Relaxed structures from a DFT study of interstitial N in SiO2 (P3221)

They can include metastable forms, forms that only their symmetry keeps from distorting, and reference structures, such as a clean host or a free molecule. Many lattices were held, and may come from another functional. Learned potentials proposed many of the starting structures, and made any amorphous part.

A supercell with the defect (1 N, 48 O and 24 Si atoms, charge +1), relaxed in r2SCAN:
73
Lattice="0 -8.5203 -5.416 0 8.5203 -5.416 9.8384 0 -5.416" pbc="T T T"
Si 8.796 1.898 -14.261
O 8.121 0.544 -13.798
O 6.258 -1.177 -13.237
O 8.815 3.042 -13.157
Si 9.713 -4.218 -12.684
Si 7.169 -0.025 -12.591
Si 9.736 4.274 -12.601
O 8.846 -2.991 -12.086
O 6.26 1.168 -12.011
O 8.761 5.388 -11.976
O 5.711 3.672 -11.485
O 3.224 -0.573 -11.428
O 8.139 -0.563 -11.422
Si 8.724 -1.952 -10.852
Si 3.771 -1.972 -10.842
Si 6.213 2.285 -10.834
Si 8.701 6.513 -10.811
O 8.057 -4.797 -10.451
O 5.253 -1.763 -10.237
O 2.741 2.457 -10.244
O 7.68 2.504 -10.204
N 7.625 -5.872 -10.1
O 2.808 -2.491 -9.657
O 7.708 -2.507 -9.708
O 0.272 1.727 -9.714
O 5.214 1.794 -9.662
O 7.689 6.036 -9.646
Si 6.239 -2.272 -9.066
Si 3.735 2.001 -9.056
Si 1.343 -2.261 -9.031
Si 8.686 2.035 -9.033
Si 6.219 6.25 -9.018
O 0.849 -3.673 -8.426
O 5.722 -3.668 -8.433
O 3.248 0.626 -8.373
O 8.185 0.647 -8.376
O 5.699 4.855 -8.388
O 3.831 -5.4 -7.853
O 6.328 -1.166 -7.89
O 1.383 -1.148 -7.856
O 3.731 3.162 -7.928
O 8.73 3.168 -7.871
Si 4.678 4.287 -7.278
Si 4.777 -4.241 -7.24
Si 2.309 0.005 -7.211
Si 7.273 -0.04 -7.245
O 1.301 -7.398 -6.617
O 3.856 -3.074 -6.619
O 6.314 1.091 -6.57
O 1.35 1.158 -6.596
O 3.796 5.46 -6.625
O 0.753 -4.878 -6.074
O 8.19 -0.623 -6.057
O 5.535 3.583 -6.078
O 3.24 -0.591 -6.031
O 0.87 3.687 -6.045
Si 1.288 -6.27 -5.469
Si 6.002 2.192 -5.478
Si 3.769 -1.99 -5.42
Si 1.325 2.272 -5.417
O 5.226 -1.752 -4.765
O 0.325 -1.715 -4.762
O 2.799 2.462 -4.789
O 0.326 6.76 -4.769
O 2.767 -2.529 -4.268
O 5.209 1.69 -4.195
O 0.313 1.808 -4.248
Si 1.314 -2.28 -3.615
Si 3.726 1.977 -3.564
O 0.747 -3.672 -3.013
O 3.207 0.594 -2.948
O 1.383 -1.212 -2.405
Si 2.275 -0.027 -1.783

A supercell with the defect (1 N, 48 O and 24 Si atoms, charge +1), relaxed in HSE06:
73
Lattice="0 -8.5203 -5.416 0 8.5203 -5.416 9.8384 0 -5.416" pbc="T T T"
Si 8.8 1.899 -14.26
O 8.123 0.553 -13.793
O 6.27 -1.171 -13.242
O 8.822 3.051 -13.172
Si 9.724 -4.215 -12.683
Si 7.178 -0.026 -12.59
Si 9.742 4.274 -12.603
O 8.862 -2.997 -12.072
O 6.271 1.159 -12.002
O 8.768 5.377 -11.966
O 5.715 3.66 -11.498
O 3.234 -0.582 -11.437
O 8.15 -0.57 -11.434
Si 3.771 -1.976 -10.841
Si 8.723 -1.954 -10.849
Si 6.21 2.28 -10.835
Si 8.697 6.506 -10.812
O 8.034 -4.821 -10.458
O 5.242 -1.761 -10.224
O 2.729 2.456 -10.235
O 7.666 2.506 -10.193
N 7.615 -5.88 -10.101
O 2.795 -2.488 -9.669
O 7.697 -2.5 -9.719
O 0.263 1.725 -9.723
O 5.201 1.795 -9.674
O 7.675 6.037 -9.659
Si 6.24 -2.265 -9.066
Si 3.732 2.008 -9.057
Si 1.341 -2.254 -9.031
Si 8.68 2.045 -9.032
Si 6.216 6.255 -9.016
O 0.861 -3.661 -8.414
O 5.728 -3.656 -8.426
O 3.254 0.641 -8.362
O 8.185 0.665 -8.362
O 5.706 4.865 -8.377
O 3.836 -5.387 -7.863
O 6.335 -1.158 -7.898
O 1.393 -1.135 -7.868
O 3.739 3.175 -7.941
O 8.738 3.184 -7.883
Si 4.684 4.286 -7.278
Si 4.785 -4.239 -7.242
Si 2.317 0.006 -7.212
Si 7.279 -0.041 -7.245
O 1.308 -7.411 -6.605
O 3.869 -3.081 -6.61
O 1.359 1.148 -6.586
O 6.318 1.073 -6.556
O 3.808 5.451 -6.614
O 0.755 -4.893 -6.083
O 8.197 -0.636 -6.069
O 5.537 3.563 -6.092
O 0.874 3.674 -6.057
O 3.247 -0.601 -6.041
Si 1.286 -6.277 -5.469
Si 5.987 2.176 -5.481
Si 3.766 -1.995 -5.419
Si 1.319 2.265 -5.416
O 2.783 2.463 -4.777
O 0.311 6.757 -4.757
O 5.21 -1.752 -4.749
O 0.314 -1.708 -4.748
O 2.753 -2.53 -4.282
O 0.297 1.809 -4.259
O 5.192 1.691 -4.2
Si 1.311 -2.274 -3.615
Si 3.719 1.985 -3.562
O 0.748 -3.66 -3.006
O 3.208 0.608 -2.936
O 1.397 -1.207 -2.411
Si 2.283 -0.028 -1.781

A supercell with the defect (1 N, 48 O and 24 Si atoms, charge +1), relaxed in PBEsol:
73
Lattice="0 -8.5203 -5.416 0 8.5203 -5.416 9.8384 0 -5.416" pbc="T T T"
Si 8.793 1.896 -14.26
O 8.122 0.523 -13.808
O 6.242 -1.191 -13.221
O 8.798 3.034 -13.135
Si 9.703 -4.219 -12.687
Si 7.161 -0.026 -12.589
Si 9.729 4.277 -12.601
O 8.832 -2.975 -12.109
O 6.241 1.179 -12.027
O 8.746 5.407 -11.996
O 5.705 3.692 -11.466
O 3.222 -0.55 -11.411
O 8.128 -0.547 -11.397
Si 8.727 -1.95 -10.852
Si 3.774 -1.964 -10.842
Si 6.215 2.29 -10.832
Si 8.705 6.522 -10.81
O 8.082 -4.778 -10.455
O 5.272 -1.753 -10.253
O 2.758 2.472 -10.256
O 7.699 2.512 -10.221
N 7.639 -5.857 -10.103
O 7.724 -2.533 -9.695
O 0.286 1.718 -9.703
O 2.827 -2.499 -9.641
O 5.232 1.782 -9.643
O 7.709 6.023 -9.629
Si 6.24 -2.284 -9.066
Si 3.738 1.993 -9.053
Si 1.346 -2.268 -9.03
Si 8.691 2.025 -9.034
Si 6.223 6.242 -9.02
O 0.845 -3.696 -8.446
O 5.716 -3.692 -8.448
O 3.242 0.6 -8.395
O 8.186 0.621 -8.395
O 5.694 4.834 -8.409
O 6.316 -1.183 -7.874
O 3.717 3.143 -7.902
O 8.713 3.152 -7.854
O 3.81 -5.415 -7.834
O 1.365 -1.165 -7.834
Si 4.671 4.288 -7.277
Si 4.766 -4.243 -7.238
Si 2.3 0.003 -7.211
Si 7.265 -0.038 -7.244
O 1.288 -7.382 -6.636
O 3.837 -3.062 -6.636
O 6.299 1.111 -6.593
O 1.333 1.171 -6.616
O 3.779 5.476 -6.644
O 0.751 -4.855 -6.057
O 5.54 3.615 -6.058
O 3.239 -0.569 -6.014
O 8.182 -0.597 -6.033
O 0.869 3.71 -6.028
Si 1.292 -6.261 -5.468
Si 6.011 2.208 -5.475
Si 3.773 -1.982 -5.42
Si 1.329 2.279 -5.419
O 0.341 -1.705 -4.775
O 5.247 -1.741 -4.785
O 2.82 2.471 -4.809
O 0.345 6.774 -4.785
O 2.787 -2.537 -4.252
O 5.23 1.684 -4.179
O 0.334 1.797 -4.232
Si 1.318 -2.286 -3.613
Si 3.73 1.969 -3.566
O 0.746 -3.693 -3.03
O 3.204 0.569 -2.97
O 1.365 -1.225 -2.385
Si 2.269 -0.026 -1.784

A supercell with the defect (1 N, 48 O and 24 Si atoms, charge +1), relaxed in RPBE:
73
Lattice="0 -8.5203 -5.416 0 8.5203 -5.416 9.8384 0 -5.416" pbc="T T T"
Si 8.807 1.88 -14.256
O 8.138 0.498 -13.818
O 6.233 -1.196 -13.212
O 8.783 3.02 -13.125
Si 9.703 -4.213 -12.687
Si 7.161 -0.025 -12.591
Si 9.717 4.277 -12.602
O 8.824 -2.963 -12.113
O 6.239 1.193 -12.043
O 8.726 5.418 -12.012
O 5.706 3.709 -11.454
O 3.223 -0.533 -11.404
O 8.134 -0.524 -11.388
Si 3.777 -1.957 -10.846
Si 8.734 -1.934 -10.848
Si 6.225 2.298 -10.833
Si 8.703 6.531 -10.814
O 8.076 -4.789 -10.451
O 5.284 -1.745 -10.265
O 2.787 2.479 -10.275
O 7.716 2.528 -10.228
N 7.641 -5.879 -10.105
O 7.74 -2.511 -9.672
O 0.315 1.719 -9.688
O 2.837 -2.505 -9.636
O 5.255 1.77 -9.633
O 7.723 6.012 -9.62
Si 6.239 -2.282 -9.063
Si 3.75 1.986 -9.056
Si 1.346 -2.267 -9.038
Si 8.694 2.021 -9.03
Si 6.229 6.234 -9.017
O 0.838 -3.704 -8.464
O 5.715 -3.704 -8.457
O 3.248 0.585 -8.406
O 8.18 0.606 -8.406
O 5.704 4.816 -8.407
O 6.285 -1.186 -7.857
O 3.708 3.136 -7.898
O 3.801 -5.428 -7.822
O 1.353 -1.168 -7.83
O 8.707 3.144 -7.837
Si 4.664 4.287 -7.274
Si 4.76 -4.245 -7.237
Si 2.298 0.004 -7.213
Si 7.248 -0.036 -7.246
O 3.764 5.486 -6.658
O 1.273 -7.372 -6.645
O 3.819 -3.06 -6.645
O 6.269 1.125 -6.62
O 1.326 1.18 -6.627
O 0.773 -4.832 -6.055
O 3.24 -0.558 -6.005
O 8.168 -0.577 -6.02
O 5.523 3.625 -6.034
O 0.86 3.725 -6.016
Si 1.306 -6.25 -5.471
Si 5.999 2.203 -5.475
Si 3.775 -1.981 -5.419
Si 1.329 2.284 -5.418
O 0.361 -1.69 -4.784
O 5.26 -1.742 -4.793
O 2.828 2.484 -4.815
O 0.354 6.789 -4.802
O 2.8 -2.546 -4.237
O 5.233 1.659 -4.173
O 0.346 1.784 -4.221
Si 1.321 -2.292 -3.61
Si 3.727 1.96 -3.566
O 0.742 -3.709 -3.041
O 3.193 0.551 -2.985
O 1.346 -1.235 -2.369
Si 2.257 -0.027 -1.783
